Relaxed surfaces of TcSnTi2Zr4Se16 (C2/m)

Miller indices refer to the conventional cell with roughly a = 12.8 Å, b = 14.9 Å, c = 8.9 Å, beta = 136.1°. A slab's termination, or an adsorbate's site, needn't be the most stable one. Unless it was free, the lattice is the bulk crystal's, which may come from another functional.

A (001) slab (32 Se, 2 Sn, 2 Tc, 4 Ti and 8 Zr atoms, net moment 5.9 μB), relaxed in r2SCAN+rVV10:
48
Lattice="9.8089 0 0 -1.4317 9.7039 0 0 0 24.3771" pbc="T T F"
Se 1.331 1.541 7.531
Se 4.993 2.766 7.539
Se 2.007 5.343 7.539
Se 5.629 6.521 7.478
Se 7.785 0.473 7.576
Se 8.333 3.98 7.56
Se -0.668 7.77 7.576
Se 2.721 8.825 7.56
Sn 4.181 4.843 9.037
Zr 3.479 1.183 9.092
Ti 7.055 2.397 9.139
Zr 0.663 3.614 9.092
Zr 7.729 6.1 9.108
Ti 1.342 7.329 9.139
Zr 4.906 8.537 9.108
Tc 8.368 9.694 9.117
Se 9.051 1.938 10.642
Se 6.332 4.37 10.632
Se 3.399 6.902 10.632
Se 0.596 9.237 10.642
Se 5.645 0.871 10.666
Se 2.764 3.201 10.706
Se 0.038 5.712 10.666
Se 7.031 8.144 10.695
Se 7.652 0.466 13.745
Se 1.411 1.635 13.671
Se 4.932 2.898 13.736
Se 8.339 3.965 13.711
Se 2.148 5.303 13.736
Se 5.522 6.396 13.682
Se -0.656 7.638 13.745
Se 2.705 8.828 13.711
Ti 6.929 2.439 15.238
Ti 1.402 7.211 15.238
Zr 3.512 1.222 15.286
Zr 0.696 3.653 15.286
Tc 4.184 4.846 15.26
Zr 7.646 6.003 15.269
Zr 4.823 8.44 15.269
Sn 8.371 9.697 15.34
Se 5.651 0.856 16.817
Se 8.991 2.07 16.838
Se 2.844 3.295 16.846
Se 6.199 4.363 16.801
Se 0.022 5.715 16.817
Se 3.411 6.77 16.801
Se 0.736 9.197 16.838
Se 6.923 8.019 16.899
